Relaxed structures from a DFT study of a Si vacancy near the interface of SiO2 on 4H-SiC(11-20)

They can include metastable forms and reference structures, such as a clean host or a free molecule. Learned potentials proposed many of the starting structures, and made any amorphous part.

A periodic cell (C80H4O57Si105, net moment 4 μB), relaxed in r2SCAN:
246
Lattice="10.6618 0 0 0 10.0772 0 0.455 0.5969 26.1351" pbc="T T T"
C 8.099 2.155 0.495
C 10.171 7.181 0.535
Si 2.824 0.167 0.612
C 2.823 2.089 0.578
C 4.562 7.093 0.64
Si 6.356 7.636 0.639
C 6.442 9.527 0.593
Si 8.125 0.257 0.672
Si 4.574 5.2 0.712
C 1.097 9.512 0.72
Si 1.017 2.652 0.762
Si 6.323 2.729 0.752
C 0.919 4.544 0.786
C 6.329 4.589 0.803
Si 9.899 5.38 0.816
Si 1.235 7.658 0.826
Si 9.019 2.732 2.133
Si 0.149 0.161 2.204
Si 5.462 0.151 2.154
Si 3.701 2.673 2.18
C 3.688 4.557 2.236
C 7.037 7.032 2.235
Si 3.735 7.714 2.24
C 3.687 9.618 2.187
C 9.014 9.896 2.205
C 5.467 2.038 2.25
C 0.129 2.064 2.255
C 9.018 4.648 2.29
Si 1.912 5.161 2.284
Si 7.227 5.205 2.313
C 1.994 7.035 2.344
Si 2.812 0.165 3.743
C 2.804 2.054 3.737
C 8.13 2.097 3.726
C 6.356 9.618 3.727
Si 8.122 0.188 3.765
Si 1.022 2.67 3.792
Si 6.346 2.676 3.787
C 1.03 4.543 3.818
C 6.34 4.557 3.824
Si 4.575 5.198 3.785
Si 9.921 5.185 3.834
C 4.597 7.099 3.785
Si 1.062 7.725 3.803
Si 6.37 7.74 3.788
C 1.036 9.607 3.751
C 10.036 7.021 3.982
Si 0.136 0.16 5.301
Si 5.464 0.165 5.291
C 0.13 2.05 5.323
C 5.462 2.053 5.321
Si 3.686 2.679 5.295
Si 9.015 2.681 5.301
C 3.688 4.568 5.322
C 9.013 4.559 5.349
Si 1.914 5.197 5.34
Si 7.241 5.197 5.339
C 7.25 7.097 5.319
Si 3.701 7.722 5.318
Si 9.012 7.737 5.33
C 3.69 9.61 5.294
C 9.013 9.621 5.299
C 1.933 7.094 5.35
Si 2.797 0.163 6.838
Si 8.127 0.166 6.846
C 2.794 2.057 6.836
C 8.125 2.056 6.845
C 1.019 9.609 6.847
C 6.351 9.609 6.836
Si 1.017 2.68 6.864
Si 6.349 2.681 6.86
C 1.021 4.57 6.874
C 6.353 4.57 6.873
Si 4.578 5.199 6.859
Si 9.907 5.203 6.87
C 4.586 7.095 6.85
C 9.91 7.101 6.873
Si 1.026 7.721 6.868
Si 6.359 7.721 6.854
C 5.458 2.058 8.399
C 10.788 2.06 8.408
Si 3.68 2.68 8.38
Si 9.012 2.684 8.392
C 3.689 4.569 8.396
C 9.02 4.572 8.402
Si 1.913 5.201 8.408
Si 7.245 5.202 8.404
C 1.917 7.098 8.402
C 7.248 7.098 8.39
Si 3.693 7.719 8.383
Si 9.021 7.725 8.403
C 3.683 9.608 8.38
C 9.012 9.613 8.387
Si 5.459 10.24 8.383
Si 10.79 10.243 8.392
C 2.786 2.053 9.91
C 8.118 2.061 9.932
Si 6.342 2.682 9.945
C 1.028 4.572 9.95
C 6.358 4.571 9.942
Si 4.582 5.199 9.934
Si 9.915 5.204 9.932
C 4.588 7.093 9.908
C 9.921 7.099 9.933
Si 1.03 7.725 9.938
Si 6.363 7.723 9.923
C 1.011 9.617 9.936
C 6.344 9.613 9.925
Si 2.79 10.238 9.923
Si 8.121 10.243 9.926
Si 1.012 2.684 9.956
Si 3.666 2.675 11.444
Si 3.702 7.709 11.438
C 5.443 2.062 11.49
C 10.772 2.076 11.518
Si 9.001 2.687 11.471
C 3.694 4.558 11.47
C 9.032 4.575 11.466
Si 1.928 5.205 11.486
Si 7.255 5.203 11.473
C 1.927 7.1 11.467
C 7.277 7.1 11.451
Si 9.048 7.731 11.47
C 3.675 9.599 11.463
C 9.005 9.618 11.463
Si 5.44 10.248 11.464
Si 10.78 10.254 11.482
C 2.734 2.031 12.925
C 4.646 7.033 12.909
C 8.082 2.045 13.004
Si 6.328 2.685 13.049
C 6.376 4.567 13.029
Si 4.595 5.155 13.014
Si 9.948 5.228 12.981
C 9.951 7.111 13.014
Si 1.071 7.74 13.02
Si 6.381 7.736 12.962
C 0.996 9.616 13.018
C 6.303 9.627 12.997
Si 2.763 10.229 12.999
Si 8.081 10.225 12.997
Si 1.016 2.721 13.071
C 1.079 4.618 13.059
Si 3.855 7.676 14.409
Si 3.564 2.591 14.451
Si 8.971 2.729 14.452
C 9.035 4.609 14.489
Si 7.285 5.297 14.506
C 2.072 7.203 14.54
C 7.26 7.157 14.508
Si 9.018 7.7 14.539
C 3.718 9.518 14.491
C 8.985 9.556 14.478
Si 10.695 10.215 14.523
C 5.353 2.037 14.578
C 10.716 2.034 14.596
C 3.721 4.495 14.6
Si 1.989 5.323 14.61
Si 5.446 10.219 14.592
H 8.494 9.933 15.383
H 2.864 2.077 15.643
O 4.757 7.257 15.744
O 0.957 5.053 15.838
O 3.057 9.472 15.819
O 6.197 9.461 15.846
O 5.463 2.692 15.893
O 6.434 5.003 15.87
Si 10.012 5.312 15.927
O 9.698 6.923 15.865
O 0.558 9.463 15.875
O 8.444 2.338 15.973
O 0.332 2.429 16.005
Si 4.984 4.286 16.001
Si 6.294 7.814 15.979
Si 1.779 8.4 15.969
Si 9.677 2.804 16.952
O 9.595 4.424 17.231
O 4.353 4.632 17.434
O 6.946 7.477 17.43
O 1.651 7.592 17.352
O 9.675 2.064 18.352
Si 1.736 7.806 18.948
Si 7.177 8.138 18.905
O 8.616 8.9 18.94
Si 4.556 4.299 18.994
O 5.868 9.073 19.122
O 3.318 8.052 19.195
O 4.007 2.83 19.287
O 0.641 8.944 19.334
O 6.125 4.341 19.359
O 3.717 10.448 19.609
Si 4.418 9.039 19.833
Si 9.315 2.122 19.923
O 3.751 5.34 19.904
O 1.406 6.501 19.858
Si 9.84 9.226 19.976
O 7.221 7.107 20.142
Si 3.304 1.759 20.238
O 1.713 2.011 20.242
O 7.763 2.46 20.162
O 9.691 0.67 20.474
Si 6.881 3.713 20.649
O 10.172 3.22 20.737
Si 2.474 5.724 20.81
Si 0.997 2.994 21.308
O 7.761 4.878 21.32
O 9.718 8.394 21.344
O 1.753 4.418 21.41
O 4.617 8.658 21.389
Si 7.199 6.364 21.58
O 3.719 1.799 21.796
O 5.808 3.272 21.751
O 3.039 6.631 22.035
O 5.676 6.36 22.139
Si 4.442 7.383 22.368
Si 5.001 2.228 22.661
O 8.124 7.021 22.731
O 1.02 2.31 22.786
Si 8.998 8.378 22.783
O 5.9 0.941 22.972
O 8 9.605 23.095
Si 7.199 0.68 23.896
O 8.073 2.051 23.916
O 4.49 7.932 23.883
O 10.164 8.35 23.907
O 4.533 2.915 24.033
O 10.042 3.793 24.026
Si 0.856 3.15 24.158
O 2.222 4.036 24.34
O 7.59 4.59 24.412
Si 8.642 3.335 24.727
Si 3.637 3.68 25.118
Si 4.02 8.379 25.349
Si 10.335 9.037 25.354
O 6.494 10.457 25.356
O 4.314 5.107 25.528
Si 7.769 5.801 25.506
O 7.467 7.424 25.454
O 1.014 10 25.491
O 3.905 10.017 25.469
O 9.184 10.165 25.498
O 0.749 2.474 25.632
O 2.542 7.753 25.644
H 6.006 2.864 25.732
O 9.371 5.629 25.707
H 1.888 5.543 26.044

A periodic cell (C80H4O57Si105, charge +1, net moment 1 μB), relaxed in r2SCAN:
246
Lattice="10.6618 0 0 0 10.0772 0 0.455 0.5969 26.1351" pbc="T T T"
C 4.474 7.135 0.502
Si 2.786 0.186 0.634
C 2.801 2.098 0.601
C 8.077 2.072 0.603
Si 4.566 5.231 0.663
Si 8.076 0.139 0.783
Si 0.991 2.66 0.78
Si 6.317 2.745 0.846
C 0.887 4.569 0.809
C 1.063 9.548 0.795
C 6.336 4.663 0.872
Si 9.875 5.406 0.891
Si 1.15 7.718 0.943
C 9.938 7.351 1.009
C 6.463 9.41 1.025
Si 3.686 2.686 2.192
Si 8.976 2.743 2.171
C 3.684 4.577 2.212
Si 3.752 7.733 2.192
C 3.662 9.629 2.208
Si 5.434 0.135 2.291
Si 0.157 0.196 2.272
C 5.443 2.031 2.31
C 0.082 2.075 2.284
C 8.945 4.673 2.308
Si 1.915 5.178 2.286
C 9.508 7.969 2.302
C 9.09 9.436 2.291
Si 7.158 5.345 2.42
C 2.002 7.053 2.364
C 9.863 7.25 3.608
C 8.13 2.04 3.728
C 2.783 2.08 3.748
C 4.601 7.077 3.738
Si 6.405 7.59 3.735
Si 8.147 0.123 3.801
Si 2.812 0.187 3.77
Si 1 2.7 3.815
Si 6.344 2.66 3.821
C 1 4.592 3.812
Si 4.552 5.181 3.788
Si 9.895 5.259 3.78
Si 1.084 7.761 3.818
C 6.387 9.531 3.783
C 1.046 9.635 3.794
C 6.319 4.543 3.87
Si 5.481 0.128 5.334
Si 0.145 0.18 5.345
C 5.463 2.029 5.34
C 0.131 2.067 5.341
Si 3.684 2.676 5.311
Si 9.022 2.689 5.299
C 3.672 4.567 5.324
C 9.025 4.599 5.319
Si 1.902 5.2 5.349
C 1.911 7.099 5.341
C 7.268 7.078 5.318
Si 3.707 7.722 5.294
Si 9.017 7.763 5.291
C 3.697 9.608 5.3
C 9.028 9.632 5.339
Si 7.239 5.189 5.373
C 2.798 2.058 6.846
C 8.132 2.074 6.846
C 4.587 7.095 6.829
C 9.921 7.107 6.814
Si 2.809 0.165 6.857
Si 8.133 0.178 6.874
Si 1.022 2.688 6.886
Si 6.349 2.675 6.88
C 1.022 4.576 6.879
C 6.35 4.564 6.889
Si 4.577 5.199 6.864
Si 9.913 5.21 6.866
Si 1.033 7.731 6.877
Si 6.366 7.719 6.855
C 1.031 9.617 6.866
C 6.364 9.604 6.868
C 5.463 2.056 8.412
C 10.793 2.066 8.42
Si 3.686 2.682 8.395
Si 9.019 2.693 8.402
C 3.693 4.572 8.398
C 9.026 4.58 8.395
Si 1.919 5.206 8.418
Si 7.249 5.202 8.417
C 1.924 7.102 8.398
C 7.256 7.097 8.384
Si 3.701 7.722 8.382
Si 9.028 7.729 8.382
C 3.692 9.609 8.388
C 9.023 9.618 8.395
Si 5.467 10.24 8.409
Si 10.799 10.25 8.414
C 2.793 2.056 9.918
C 8.127 2.065 9.934
C 6.365 4.573 9.949
Si 4.59 5.201 9.94
Si 9.923 5.209 9.933
C 4.598 7.095 9.902
C 9.929 7.104 9.913
Si 1.039 7.73 9.941
Si 6.373 7.725 9.928
C 1.021 9.621 9.946
C 6.355 9.614 9.938
Si 2.798 10.241 9.935
Si 8.131 10.246 9.939
Si 1.02 2.689 9.972
Si 6.35 2.685 9.96
C 1.035 4.576 9.952
Si 3.711 7.712 11.439
C 5.451 2.065 11.498
C 10.78 2.08 11.53
Si 3.674 2.679 11.455
Si 9.011 2.692 11.478
C 3.702 4.561 11.471
C 9.042 4.58 11.463
Si 1.936 5.209 11.492
Si 7.264 5.206 11.481
C 1.936 7.103 11.463
C 7.288 7.103 11.45
Si 9.057 7.735 11.466
C 3.686 9.602 11.467
C 9.016 9.621 11.468
Si 5.45 10.25 11.478
Si 10.79 10.259 11.495
C 2.741 2.035 12.932
C 4.659 7.035 12.905
C 8.092 2.048 13.004
C 6.386 4.571 13.032
Si 4.606 5.159 13.018
Si 9.959 5.232 12.983
C 9.961 7.115 13.007
Si 1.08 7.744 13.02
Si 6.393 7.74 12.967
C 1.006 9.621 13.027
C 6.314 9.63 13.004
Si 2.773 10.233 13.006
Si 8.092 10.228 13.005
Si 1.024 2.726 13.091
Si 6.339 2.688 13.057
C 1.088 4.622 13.061
Si 3.867 7.679 14.406
Si 3.574 2.594 14.459
Si 8.976 2.734 14.456
C 9.046 4.612 14.488
Si 7.297 5.302 14.51
C 2.084 7.205 14.53
C 7.271 7.161 14.513
Si 9.03 7.702 14.54
C 3.732 9.521 14.49
C 8.995 9.558 14.483
Si 10.703 10.218 14.536
C 5.363 2.04 14.583
C 10.719 2.036 14.619
C 3.732 4.5 14.6
Si 1.999 5.326 14.614
Si 5.457 10.222 14.6
H 8.501 9.932 15.388
H 2.868 2.084 15.65
O 4.766 7.259 15.742
O 0.968 5.045 15.839
O 3.065 9.479 15.812
O 5.471 2.696 15.896
O 6.448 5.007 15.873
Si 10.023 5.31 15.931
O 9.714 6.923 15.86
O 0.566 9.458 15.883
O 6.206 9.465 15.854
O 8.422 2.35 15.966
O 0.309 2.418 16.039
Si 4.998 4.291 15.998
Si 6.302 7.817 15.988
Si 1.794 8.403 15.956
Si 9.639 2.806 16.969
O 9.591 4.429 17.234
O 1.692 7.569 17.32
O 4.371 4.631 17.433
O 6.944 7.488 17.447
O 9.556 2.074 18.372
Si 1.78 7.766 18.913
Si 7.171 8.127 18.931
Si 4.576 4.238 18.976
O 8.653 8.797 19.018
O 5.886 9.105 19.145
O 4.034 2.751 19.215
O 3.366 7.989 19.179
O 0.699 8.917 19.303
O 6.144 4.289 19.356
O 3.656 10.392 19.645
O 1.418 6.44 19.777
Si 4.425 9.015 19.832
O 3.75 5.232 19.918
Si 9.267 2.071 19.957
Si 9.915 9.164 19.993
Si 3.278 1.744 20.196
O 1.69 2.017 20.2
O 7.125 7.091 20.167
O 7.729 2.414 20.305
O 9.708 0.614 20.454
Si 6.866 3.721 20.69
O 10.133 3.167 20.765
Si 2.448 5.66 20.76
Si 0.971 2.961 21.298
O 1.693 4.398 21.409
O 7.737 4.899 21.361
O 9.942 8.323 21.382
O 4.609 8.624 21.39
Si 7.163 6.384 21.616
O 3.669 1.869 21.76
O 5.742 3.392 21.792
O 2.997 6.585 21.97
O 5.667 6.389 22.259
Si 4.366 7.352 22.35
Si 4.97 2.254 22.608
O 5.921 0.962 22.695
O 8.131 7.079 22.715
O 1.004 2.278 22.786
Si 9.11 8.361 22.757
O 8.238 9.722 22.82
Si 7.143 10.581 23.631
O 4.191 7.893 23.859
O 7.829 1.904 24.131
O 4.518 2.796 24.065
O 9.946 3.616 24.077
O 10.108 8.273 24.059
Si 0.821 3.087 24.169
O 2.192 3.99 24.353
O 7.611 4.527 24.551
O 6.414 9.596 24.701
Si 8.559 3.183 24.811
Si 3.625 3.638 25.109
Si 3.763 8.363 25.311
O 4.326 5.065 25.504
O 7.477 7.409 25.457
Si 10.224 9.012 25.483
O 3.778 10.01 25.462
Si 7.803 5.804 25.568
O 0.875 10.002 25.607
O 9.025 10.081 25.55
O 0.743 2.451 25.667
O 9.431 5.779 25.703
O 2.273 7.771 25.682
H 6.002 2.909 25.808
H 1.831 5.543 26.043
Si 6.496 8.62 26.01

A periodic cell (C80H4O57Si105, net moment 2 μB), relaxed in r2SCAN:
246
Lattice="10.6618 0 0 0 10.0772 0 0.455 0.5969 26.1351" pbc="T T T"
Si 2.813 0.092 0.644
C 2.84 2.019 0.599
C 8.149 2.058 0.563
C 6.446 9.525 0.611
Si 4.625 5.177 0.746
C 4.593 7.06 0.694
Si 1.005 7.518 0.721
Si 6.398 7.644 0.695
C 1.075 9.446 0.705
Si 8.173 0.098 0.762
Si 1.039 2.557 0.792
Si 6.385 2.734 0.793
C 1.001 4.433 0.8
C 6.414 4.628 0.853
Si 10.062 5.36 0.901
Si 0.096 0.066 2.208
Si 5.457 0.146 2.164
Si 3.705 2.649 2.19
Si 9.037 2.694 2.152
Si 3.678 7.695 2.232
C 3.685 9.596 2.208
C 0.103 1.974 2.267
C 5.474 2.036 2.256
C 3.71 4.535 2.251
C 9.056 4.584 2.279
Si 1.933 5.144 2.29
Si 7.317 5.26 2.345
C 1.91 7.022 2.288
C 7.423 7.186 2.288
C 8.987 9.425 2.315
C 8.809 7.877 2.598
Si 2.792 0.153 3.745
C 2.786 2.049 3.741
C 8.135 2.061 3.723
C 9.765 7.191 3.665
Si 0.966 7.713 3.747
C 1.022 9.588 3.75
C 6.338 9.614 3.741
Si 8.115 0.161 3.786
Si 0.996 2.657 3.791
Si 6.357 2.679 3.785
C 1.001 4.558 3.811
C 6.367 4.578 3.821
Si 4.585 5.188 3.789
Si 9.886 5.24 3.791
C 4.582 7.086 3.764
Si 6.357 7.737 3.783
Si 0.12 0.155 5.302
Si 5.444 0.165 5.292
C 0.12 2.048 5.327
C 5.454 2.06 5.316
Si 3.673 2.678 5.294
Si 9.011 2.688 5.292
C 3.677 4.567 5.319
C 9.013 4.585 5.329
Si 1.896 5.193 5.33
C 1.862 7.088 5.3
C 7.221 7.104 5.326
Si 3.661 7.714 5.292
Si 8.984 7.743 5.315
C 3.669 9.605 5.295
C 8.998 9.623 5.324
Si 7.233 5.208 5.352
Si 2.782 0.161 6.838
C 2.784 2.056 6.836
C 8.114 2.069 6.84
C 4.55 7.096 6.836
C 9.892 7.1 6.841
Si 1.005 7.72 6.85
C 1.005 9.608 6.846
C 6.332 9.615 6.839
Si 8.11 0.174 6.853
Si 1.007 2.679 6.864
Si 6.335 2.685 6.859
C 1.011 4.568 6.87
C 6.338 4.573 6.875
Si 4.561 5.201 6.857
Si 9.899 5.205 6.862
Si 6.328 7.727 6.851
C 5.445 2.06 8.398
C 10.775 2.061 8.407
Si 3.667 2.681 8.38
Si 9 2.689 8.388
C 3.675 4.569 8.395
C 9.007 4.577 8.395
Si 1.9 5.202 8.404
Si 7.23 5.206 8.403
C 1.897 7.098 8.388
C 7.227 7.101 8.384
Si 3.672 7.721 8.375
Si 9.004 7.726 8.383
C 3.667 9.609 8.381
C 8.997 9.615 8.387
Si 5.443 10.243 8.384
Si 10.775 10.243 8.39
C 2.773 2.055 9.91
C 8.106 2.063 9.928
Si 6.329 2.684 9.944
C 1.014 4.574 9.946
C 6.345 4.573 9.941
Si 4.568 5.2 9.931
Si 9.901 5.206 9.926
C 4.572 7.094 9.902
C 9.903 7.102 9.919
Si 1.014 7.726 9.928
Si 6.347 7.725 9.919
C 0.997 9.618 9.933
C 6.33 9.615 9.924
Si 2.775 10.239 9.921
Si 8.108 10.244 9.925
Si 0.999 2.686 9.954
Si 3.653 2.677 11.442
C 7.263 7.102 11.447
Si 3.687 7.71 11.433
C 5.43 2.064 11.488
C 10.759 2.078 11.517
Si 8.989 2.689 11.467
C 3.681 4.559 11.469
C 9.02 4.577 11.461
Si 1.914 5.207 11.482
Si 7.242 5.205 11.471
C 1.912 7.101 11.46
Si 9.034 7.733 11.461
C 3.662 9.6 11.461
C 8.991 9.62 11.461
Si 5.427 10.249 11.463
Si 10.767 10.255 11.479
C 2.722 2.033 12.924
C 4.633 7.034 12.906
C 8.07 2.046 13
Si 6.316 2.686 13.046
C 6.364 4.569 13.027
Si 4.582 5.157 13.013
Si 9.936 5.23 12.976
C 9.938 7.112 13.007
Si 1.058 7.742 13.015
Si 6.368 7.737 12.96
C 0.983 9.618 13.017
C 6.29 9.628 12.996
Si 2.75 10.23 12.997
Si 8.069 10.226 12.995
Si 1.004 2.723 13.069
C 1.067 4.62 13.056
Si 8.959 2.73 14.448
Si 3.843 7.678 14.406
Si 3.553 2.592 14.45
C 9.023 4.611 14.485
Si 7.272 5.299 14.504
C 2.06 7.204 14.538
C 7.247 7.159 14.507
Si 9.005 7.702 14.533
C 3.707 9.52 14.488
C 8.973 9.557 14.476
Si 10.683 10.215 14.522
C 5.341 2.038 14.576
C 10.704 2.035 14.594
C 3.71 4.496 14.602
Si 1.977 5.324 14.608
Si 5.434 10.22 14.589
H 8.481 9.933 15.381
H 2.854 2.077 15.643
O 4.744 7.258 15.743
O 0.945 5.055 15.837
O 3.046 9.476 15.816
O 6.184 9.463 15.846
O 5.455 2.691 15.891
O 6.423 5.004 15.87
Si 10 5.315 15.922
O 9.688 6.926 15.859
O 0.546 9.46 15.875
O 8.43 2.341 15.969
O 0.319 2.432 16.003
Si 4.975 4.284 16.003
Si 6.281 7.816 15.98
Si 1.771 8.402 15.969
Si 9.662 2.809 16.947
O 9.58 4.429 17.226
O 4.353 4.618 17.444
O 6.929 7.483 17.435
O 1.659 7.597 17.357
O 9.659 2.071 18.349
Si 7.176 8.144 18.909
O 8.61 8.918 18.922
Si 4.559 4.31 19.008
Si 1.735 7.823 18.953
O 5.866 9.072 19.149
O 3.314 8.073 19.213
O 4.022 2.842 19.332
O 0.638 8.965 19.319
O 6.126 4.37 19.382
O 3.732 10.461 19.648
Si 9.308 2.136 19.921
O 3.741 5.359 19.897
O 1.402 6.526 19.874
Si 4.419 9.045 19.865
Si 9.835 9.243 19.957
O 7.76 2.479 20.174
O 7.246 7.118 20.15
Si 3.32 1.769 20.282
O 1.729 2.016 20.282
O 9.685 0.683 20.471
O 10.174 3.235 20.723
Si 6.885 3.737 20.667
Si 2.473 5.74 20.816
Si 0.991 3.013 21.317
O 7.777 4.893 21.34
O 9.709 8.399 21.317
O 1.75 4.434 21.416
O 4.614 8.661 21.422
Si 7.222 6.383 21.593
O 3.745 1.8 21.839
O 5.815 3.301 21.777
O 3.05 6.627 22.047
O 5.697 6.373 22.148
Si 4.45 7.377 22.395
Si 5.041 2.229 22.684
O 8.15 7.037 22.747
O 0.982 2.341 22.8
Si 9.039 8.387 22.778
O 5.985 0.964 22.962
O 8.068 9.618 23.141
O 10.263 8.363 23.844
Si 7.256 0.697 23.92
O 4.493 7.886 23.922
O 8.174 2.047 23.952
O 4.599 2.869 24.084
Si 0.904 3.161 24.188
O 10.112 3.872 24.153
O 2.295 4 24.346
O 7.754 4.618 24.537
Si 8.73 3.3 24.811
Si 3.685 3.629 25.16
Si 10.561 9.067 25.262
Si 4.007 8.307 25.395
O 1.151 10.123 25.384
O 6.546 10.5 25.376
O 7.437 7.462 25.465
O 3.927 9.943 25.517
O 0.773 2.448 25.637
O 4.379 5.05 25.573
Si 7.875 5.878 25.574
O 2.519 7.668 25.643
O 9.28 10.005 25.608
H 6.084 2.942 25.738
O 9.494 6.012 25.779
H 1.978 5.431 26.064

A periodic cell (C80H4O57Si105, charge -1, net moment 3 μB), relaxed in r2SCAN:
246
Lattice="10.6618 0 0 0 10.0772 0 0.455 0.5969 26.1351" pbc="T T T"
Si 2.819 0.092 0.645
C 2.848 2.019 0.599
C 8.155 2.059 0.558
C 6.452 9.525 0.609
C 4.598 7.06 0.694
Si 1.01 7.519 0.723
Si 6.402 7.644 0.7
C 1.081 9.447 0.699
Si 8.18 0.099 0.765
Si 1.049 2.562 0.801
Si 6.391 2.732 0.796
C 1.006 4.437 0.792
Si 4.635 5.176 0.752
C 6.423 4.624 0.851
Si 10.067 5.355 0.905
Si 0.102 0.066 2.207
Si 5.462 0.145 2.164
Si 3.709 2.651 2.196
Si 9.045 2.69 2.154
C 3.717 4.535 2.248
Si 3.68 7.696 2.236
C 3.69 9.595 2.205
C 0.111 1.972 2.265
C 5.482 2.035 2.255
C 9.063 4.582 2.28
Si 1.938 5.136 2.289
C 1.912 7.019 2.286
C 7.424 7.183 2.287
C 8.993 9.419 2.311
Si 7.321 5.26 2.35
C 8.813 7.871 2.594
Si 2.796 0.152 3.746
C 2.795 2.046 3.742
C 8.141 2.058 3.718
C 9.766 7.187 3.663
Si 0.966 7.711 3.749
C 1.026 9.587 3.748
C 6.342 9.613 3.738
Si 8.119 0.161 3.783
Si 1.007 2.658 3.787
Si 6.366 2.683 3.792
C 1.008 4.554 3.806
C 6.371 4.58 3.817
Si 4.591 5.189 3.786
Si 9.895 5.241 3.799
C 4.582 7.086 3.764
Si 6.356 7.736 3.784
Si 0.125 0.156 5.3
Si 5.448 0.166 5.293
C 0.126 2.048 5.324
C 5.458 2.059 5.314
Si 3.681 2.678 5.293
Si 9.011 2.692 5.292
C 3.682 4.568 5.316
C 9.017 4.584 5.325
Si 1.894 5.195 5.328
Si 7.239 5.199 5.35
C 1.864 7.088 5.299
C 7.22 7.1 5.325
Si 3.662 7.715 5.292
Si 8.985 7.741 5.314
C 3.674 9.604 5.294
C 9.002 9.622 5.321
Si 2.788 0.164 6.835
C 2.79 2.056 6.834
C 8.119 2.066 6.84
C 4.549 7.097 6.834
C 9.891 7.1 6.84
Si 1.004 7.72 6.845
Si 6.328 7.727 6.848
C 1.009 9.608 6.844
C 6.337 9.615 6.838
Si 8.114 0.174 6.851
Si 1.013 2.683 6.864
Si 6.344 2.688 6.852
C 1.016 4.569 6.867
C 6.341 4.574 6.874
Si 4.565 5.203 6.858
Si 9.906 5.205 6.851
C 5.45 2.062 8.396
C 10.778 2.06 8.405
Si 3.669 2.684 8.377
Si 9.006 2.689 8.383
C 3.679 4.57 8.394
C 9.012 4.578 8.391
Si 1.904 5.196 8.398
Si 7.232 5.208 8.4
C 1.895 7.097 8.386
C 7.228 7.102 8.383
Si 3.671 7.722 8.373
Si 9.004 7.727 8.38
C 3.67 9.61 8.38
C 9.002 9.615 8.388
Si 5.447 10.245 8.379
Si 10.779 10.245 8.388
C 2.777 2.054 9.909
C 8.11 2.065 9.926
Si 1.004 2.688 9.945
Si 6.334 2.687 9.941
C 1.016 4.575 9.945
C 6.35 4.574 9.94
Si 4.574 5.2 9.923
Si 9.903 5.208 9.922
C 4.571 7.094 9.9
C 9.903 7.102 9.917
Si 1.015 7.727 9.923
Si 6.346 7.726 9.913
C 1.001 9.617 9.932
C 6.333 9.616 9.924
Si 2.778 10.238 9.918
Si 8.112 10.248 9.92
Si 3.658 2.679 11.437
C 7.263 7.102 11.444
Si 3.687 7.712 11.426
C 5.433 2.065 11.487
C 10.763 2.079 11.515
Si 8.991 2.692 11.464
C 3.683 4.561 11.466
C 9.024 4.579 11.461
Si 1.916 5.21 11.478
Si 7.246 5.203 11.465
C 1.912 7.103 11.459
Si 9.034 7.735 11.457
C 3.666 9.601 11.463
C 8.994 9.621 11.46
Si 5.43 10.252 11.461
Si 10.77 10.257 11.473
C 2.724 2.035 12.922
C 4.635 7.036 12.903
C 8.072 2.047 13.001
Si 6.318 2.688 13.04
C 6.365 4.571 13.027
Si 4.583 5.159 13.007
Si 9.939 5.23 12.97
C 9.938 7.113 13.006
Si 1.058 7.744 13.008
Si 6.371 7.739 12.953
C 0.987 9.62 13.016
C 6.295 9.628 12.996
Si 2.755 10.234 12.994
Si 8.073 10.226 12.992
Si 1.006 2.725 13.066
C 1.07 4.621 13.056
Si 3.553 2.595 14.445
Si 8.962 2.733 14.444
Si 3.845 7.68 14.399
C 9.025 4.614 14.485
Si 7.274 5.301 14.5
C 2.061 7.207 14.535
C 7.248 7.161 14.506
Si 9.007 7.705 14.528
C 3.71 9.522 14.487
C 8.977 9.56 14.477
Si 10.687 10.217 14.518
C 5.342 2.039 14.572
C 10.706 2.037 14.594
C 3.714 4.499 14.602
Si 1.98 5.325 14.6
Si 5.436 10.223 14.582
H 8.487 9.937 15.382
H 2.86 2.083 15.642
O 4.745 7.261 15.741
O 0.949 5.061 15.835
O 3.051 9.475 15.819
O 6.184 9.467 15.846
O 5.462 2.693 15.89
O 6.427 5.009 15.871
Si 10.003 5.32 15.916
O 9.689 6.93 15.859
O 0.55 9.467 15.876
O 8.434 2.348 15.971
O 0.324 2.433 16.006
Si 4.979 4.285 15.995
Si 6.281 7.82 15.972
Si 1.773 8.405 15.961
Si 9.668 2.816 16.944
O 9.588 4.435 17.227
O 4.359 4.616 17.442
O 6.926 7.491 17.434
O 1.662 7.602 17.354
O 9.662 2.082 18.35
Si 1.741 7.823 18.946
Si 7.175 8.152 18.904
O 8.612 8.923 18.923
Si 4.565 4.303 19.002
O 3.321 8.064 19.214
O 5.868 9.084 19.151
O 4.043 2.829 19.325
O 0.643 8.965 19.319
O 6.13 4.373 19.382
O 3.714 10.453 19.651
Si 9.313 2.141 19.921
O 3.737 5.341 19.896
O 1.406 6.526 19.869
Si 4.42 9.045 19.865
Si 9.839 9.245 19.956
O 7.244 7.125 20.145
O 7.764 2.483 20.178
Si 3.326 1.771 20.281
O 1.737 2.034 20.28
O 9.691 0.686 20.466
O 10.177 3.235 20.73
Si 6.889 3.742 20.669
Si 2.474 5.741 20.814
Si 0.994 3.019 21.326
O 7.782 4.901 21.334
O 9.716 8.401 21.315
O 1.742 4.445 21.423
O 4.619 8.664 21.421
Si 7.223 6.391 21.589
O 3.756 1.802 21.835
O 5.819 3.309 21.778
O 3.055 6.633 22.039
O 5.698 6.375 22.141
Si 4.454 7.382 22.398
Si 5.049 2.233 22.687
O 8.151 7.048 22.739
O 0.992 2.341 22.802
Si 9.045 8.394 22.779
O 5.995 0.969 22.956
O 8.076 9.63 23.125
O 10.266 8.367 23.842
Si 7.265 0.703 23.92
O 8.178 2.056 23.944
O 4.495 7.888 23.921
O 4.603 2.872 24.082
O 10.12 3.868 24.149
Si 0.913 3.161 24.196
O 2.306 3.999 24.34
O 7.765 4.626 24.528
Si 8.735 3.305 24.816
Si 3.693 3.63 25.168
Si 10.564 9.067 25.269
Si 4.011 8.308 25.401
O 1.154 10.123 25.376
O 6.554 10.496 25.368
O 7.442 7.462 25.465
O 3.932 9.944 25.513
O 0.785 2.45 25.64
O 4.389 5.052 25.57
Si 7.881 5.878 25.579
O 2.522 7.67 25.638
O 9.281 10.011 25.599
H 6.094 2.945 25.737
O 9.501 6.011 25.778
H 1.981 5.436 26.056
